Relaxed structures from a DFT study of AlMe3 adsorbed on bare TiN(100)

They can include metastable forms and reference structures, such as a clean host or a free molecule. Learned potentials proposed many of the starting structures, and made any amorphous part.

A slab (AlC3H9N52Ti52), relaxed in r2SCAN+rVV10 with the first 52 atoms held:
117
Lattice="10.77 0 0 0 10.77 0 0 0 27" pbc="T T F"
N 0 0 5
Ti 2.071 0.414 5
N 4.142 0.828 5
Ti 6.213 1.243 5
N 8.285 1.657 5
Ti 10.356 2.071 5
N 1.657 2.485 5
Ti 3.728 2.9 5
N 5.799 3.314 5
Ti 7.87 3.728 5
N 9.941 4.142 5
Ti 1.243 4.557 5
N 3.314 4.971 5
Ti 5.385 5.385 5
N 7.456 5.799 5
Ti 9.527 6.213 5
N 0.828 6.628 5
Ti 2.9 7.042 5
N 4.971 7.456 5
Ti 7.042 7.87 5
N 9.113 8.285 5
Ti 0.414 8.699 5
N 2.485 9.113 5
Ti 4.557 9.527 5
N 6.628 9.941 5
Ti 8.699 10.356 5
Ti 0 0 7.112
N 2.071 0.414 7.112
Ti 4.142 0.828 7.112
N 6.213 1.243 7.112
Ti 8.285 1.657 7.112
N 10.356 2.071 7.112
Ti 1.657 2.485 7.112
N 3.728 2.9 7.112
Ti 5.799 3.314 7.112
N 7.87 3.728 7.112
Ti 9.941 4.142 7.112
N 1.243 4.557 7.112
Ti 3.314 4.971 7.112
N 5.385 5.385 7.112
Ti 7.456 5.799 7.112
N 9.527 6.213 7.112
Ti 0.828 6.628 7.112
N 2.9 7.042 7.112
Ti 4.971 7.456 7.112
N 7.042 7.87 7.112
Ti 9.113 8.285 7.112
N 0.414 8.699 7.112
Ti 2.485 9.113 7.112
N 4.557 9.527 7.112
Ti 6.628 9.941 7.112
N 8.699 10.356 7.112
Ti 2.052 0.412 9.225
N 4.142 0.828 9.237
Ti 6.235 1.242 9.229
N 8.287 1.657 9.245
Ti 10.342 2.05 9.245
N 1.653 2.483 9.237
Ti 3.729 2.903 9.213
N 5.8 3.312 9.234
Ti 7.872 3.71 9.224
N 9.942 4.14 9.238
Ti 1.247 4.553 9.212
N 3.312 4.97 9.233
Ti 5.379 5.385 9.213
N 7.457 5.796 9.234
Ti 9.528 6.22 9.22
N 0.827 6.63 9.235
Ti 2.898 7.036 9.213
N 4.971 7.456 9.233
Ti 7.043 7.879 9.215
N 9.111 8.289 9.239
Ti 0.406 8.713 9.229
N 2.486 9.113 9.236
Ti 4.562 9.526 9.221
N 6.631 9.945 9.24
N -0.001 10.769 9.246
Ti 8.709 10.371 9.282
Ti 4.134 0.834 11.222
Ti 1.657 2.499 11.225
Ti 5.781 3.316 11.223
Ti 9.953 4.161 11.225
Ti 3.311 4.971 11.226
Ti 7.45 5.788 11.22
Ti 0.835 6.631 11.223
Ti 4.974 7.444 11.223
Ti 9.109 8.22 11.232
Ti 2.507 9.102 11.224
Ti 6.567 9.923 11.237
Ti 8.268 1.728 11.303
N 7.035 7.86 11.35
Ti 0.072 10.768 11.302
N 2.09 0.418 11.368
N 6.196 1.245 11.36
N 10.367 2.089 11.375
N 3.727 2.905 11.376
N 7.861 3.748 11.363
N 1.248 4.559 11.376
N 5.379 5.385 11.375
N 9.528 6.212 11.388
N 2.901 7.036 11.375
N 0.425 8.682 11.359
N 4.555 9.52 11.388
N 8.696 10.35 11.458
H 0.904 0.162 13.44
H 8.13 2.606 13.427
Al 8.839 10.596 13.376
C 8.071 1.617 13.896
C 0.008 10.512 13.914
H 6.731 9.153 14.036
H 8.163 8.148 14.098
H 7.025 1.476 14.182
H 0.262 9.482 14.183
C 7.802 9.168 14.278
H 10.708 0.316 14.848
H 8.648 1.754 14.821
H 7.866 9.333 15.361

A slab (AlC3H9N52Ti52), relaxed in rev-vdW-DF2 with the first 52 atoms held:
117
Lattice="10.7851 0 0 0 10.7851 0 0 0 27.0378" pbc="T T F"
N 0 0 5.007
Ti 2.074 0.415 5.007
N 4.148 0.829 5.007
Ti 6.222 1.245 5.007
N 8.297 1.659 5.007
Ti 10.37 2.074 5.007
N 1.659 2.489 5.007
Ti 3.733 2.904 5.007
N 5.807 3.319 5.007
Ti 7.881 3.733 5.007
N 9.955 4.148 5.007
Ti 1.245 4.563 5.007
N 3.319 4.978 5.007
Ti 5.393 5.393 5.007
N 7.466 5.807 5.007
Ti 9.54 6.222 5.007
N 0.829 6.637 5.007
Ti 2.904 7.052 5.007
N 4.978 7.466 5.007
Ti 7.052 7.881 5.007
N 9.126 8.297 5.007
Ti 0.415 8.711 5.007
N 2.489 9.126 5.007
Ti 4.563 9.54 5.007
N 6.637 9.955 5.007
Ti 8.711 10.37 5.007
Ti 0 0 7.122
N 2.074 0.415 7.122
Ti 4.148 0.829 7.122
N 6.222 1.245 7.122
Ti 8.297 1.659 7.122
N 10.37 2.074 7.122
Ti 1.659 2.489 7.122
N 3.733 2.904 7.122
Ti 5.807 3.319 7.122
N 7.881 3.733 7.122
Ti 9.955 4.148 7.122
N 1.245 4.563 7.122
Ti 3.319 4.978 7.122
N 5.393 5.393 7.122
Ti 7.466 5.807 7.122
N 9.54 6.222 7.122
Ti 0.829 6.637 7.122
N 2.904 7.052 7.122
Ti 4.978 7.466 7.122
N 7.052 7.881 7.122
Ti 9.126 8.297 7.122
N 0.415 8.711 7.122
Ti 2.489 9.126 7.122
N 4.563 9.54 7.122
Ti 6.637 9.955 7.122
N 8.711 10.37 7.122
Ti 2.057 0.412 9.234
N 4.145 0.829 9.248
Ti 6.23 1.243 9.225
Ti 10.371 2.053 9.238
N 1.658 2.489 9.247
Ti 3.734 2.908 9.223
N 5.807 3.318 9.247
Ti 7.881 3.729 9.229
Ti 1.248 4.562 9.222
N 3.318 4.979 9.247
Ti 5.388 5.394 9.223
N 7.466 5.806 9.249
Ti 9.539 6.24 9.233
Ti 2.901 7.048 9.222
N 4.981 7.468 9.25
Ti 7.067 7.889 9.239
Ti 4.569 9.54 9.229
N 8.3 1.656 9.252
N 9.956 4.148 9.25
N 0.828 6.641 9.251
N 9.125 8.296 9.257
Ti 0.394 8.724 9.255
N 2.487 9.125 9.251
N 6.641 9.957 9.252
Ti 8.726 10.359 9.29
N 0 10.783 9.257
Ti 4.138 0.836 11.235
Ti 8.279 1.717 11.246
Ti 1.662 2.507 11.237
Ti 5.796 3.316 11.237
Ti 9.961 4.155 11.236
Ti 3.319 4.98 11.241
Ti 7.455 5.787 11.238
Ti 0.844 6.635 11.239
Ti 4.981 7.46 11.239
Ti 2.506 9.115 11.24
Ti 6.576 9.959 11.246
Ti 0.065 0.017 11.314
Ti 9.126 8.227 11.314
N 2.093 0.423 11.379
N 6.213 1.252 11.367
N 10.373 2.09 11.376
N 3.733 2.909 11.39
N 7.875 3.734 11.4
N 1.249 4.564 11.391
N 5.387 5.391 11.39
N 9.544 6.202 11.38
N 2.906 7.047 11.39
N 7.036 7.871 11.376
N 0.432 8.7 11.391
N 4.561 9.54 11.401
N 8.704 10.373 11.472
H 0.944 0.17 13.445
H 9.326 7.359 13.446
Al 8.95 10.21 13.407
C 10.737 0.222 13.928
C 8.9 8.255 13.93
H 6.469 0.022 14.121
H 7.45 1.493 14.106
H 10.586 1.276 14.211
H 7.871 7.991 14.221
C 7.484 0.41 14.322
H 9.497 8.337 14.859
H 0.105 10.43 14.86
H 7.641 0.315 15.412

A slab (AlC3H9N52Ti52), relaxed in vdW-DF2 with the first 52 atoms held:
117
Lattice="11.0371 0 0 0 11.0371 0 0 0 27.6696" pbc="T T F"
N 0 0 5.124
Ti 2.122 0.424 5.124
N 4.245 0.849 5.124
Ti 6.367 1.274 5.124
N 8.491 1.698 5.124
Ti 10.613 2.122 5.124
N 1.698 2.547 5.124
Ti 3.821 2.972 5.124
N 5.943 3.396 5.124
Ti 8.065 3.821 5.124
N 10.188 4.245 5.124
Ti 1.274 4.67 5.124
N 3.396 5.094 5.124
Ti 5.519 5.519 5.124
N 7.641 5.943 5.124
Ti 9.763 6.367 5.124
N 0.849 6.792 5.124
Ti 2.972 7.217 5.124
N 5.094 7.641 5.124
Ti 7.217 8.065 5.124
N 9.339 8.491 5.124
Ti 0.424 8.915 5.124
N 2.547 9.339 5.124
Ti 4.67 9.763 5.124
N 6.792 10.188 5.124
Ti 8.915 10.613 5.124
Ti 0 0 7.288
N 2.122 0.424 7.288
Ti 4.245 0.849 7.288
N 6.367 1.274 7.288
Ti 8.491 1.698 7.288
N 10.613 2.122 7.288
Ti 1.698 2.547 7.288
N 3.821 2.972 7.288
Ti 5.943 3.396 7.288
N 8.065 3.821 7.288
Ti 10.188 4.245 7.288
N 1.274 4.67 7.288
Ti 3.396 5.094 7.288
N 5.519 5.519 7.288
Ti 7.641 5.943 7.288
N 9.763 6.367 7.288
Ti 0.849 6.792 7.288
N 2.972 7.217 7.288
Ti 5.094 7.641 7.288
N 7.217 8.065 7.288
Ti 9.339 8.491 7.288
N 0.424 8.915 7.288
Ti 2.547 9.339 7.288
N 4.67 9.763 7.288
Ti 6.792 10.188 7.288
N 8.915 10.613 7.288
Ti 6.377 1.271 9.444
Ti 3.82 2.977 9.438
Ti 8.065 3.815 9.445
Ti 1.278 4.668 9.437
Ti 5.513 5.519 9.438
Ti 2.969 7.212 9.436
Ti 4.677 9.763 9.444
Ti 2.102 0.422 9.453
N 4.241 0.849 9.474
N 8.494 1.694 9.479
Ti 10.612 2.097 9.459
N 1.696 2.547 9.473
N 5.942 3.395 9.472
N 10.189 4.246 9.477
N 3.395 5.096 9.472
N 7.641 5.941 9.475
Ti 9.761 6.39 9.452
N 0.847 6.796 9.477
N 5.097 7.642 9.476
Ti 7.235 8.076 9.461
N 9.338 8.491 9.484
Ti 0.399 8.931 9.477
N 2.546 9.338 9.478
N 6.797 10.19 9.479
Ti 8.932 10.6 9.529
N -0.001 11.034 9.484
Ti 4.224 0.858 11.504
Ti 8.473 1.768 11.515
Ti 1.7 2.574 11.506
Ti 5.924 3.389 11.506
Ti 10.198 4.26 11.505
Ti 3.398 5.098 11.51
Ti 7.625 5.912 11.507
Ti 0.869 6.792 11.507
Ti 5.102 7.63 11.508
Ti 2.573 9.322 11.508
Ti 6.717 10.198 11.515
Ti 0.079 0.017 11.582
N 2.138 0.433 11.638
N 6.356 1.282 11.62
N 10.616 2.142 11.629
N 3.819 2.978 11.644
N 1.279 4.671 11.645
N 5.513 5.516 11.644
N 9.766 6.351 11.638
N 2.975 7.211 11.645
N 7.2 8.053 11.629
Ti 9.333 8.407 11.582
N 0.445 8.902 11.642
N 8.059 3.819 11.655
N 4.669 9.764 11.656
N 8.907 10.616 11.787
H 0.873 0.11 13.837
H 9.562 7.633 13.84
Al 9.138 10.459 13.762
C 10.93 0.221 14.317
C 9.082 8.497 14.315
H 6.652 0.03 14.473
H 10.815 1.286 14.542
H 7.632 1.487 14.478
H 8.053 8.195 14.536
C 7.66 0.409 14.685
H 9.61 8.578 15.276
H 0.025 10.735 15.275
H 7.807 0.306 15.768
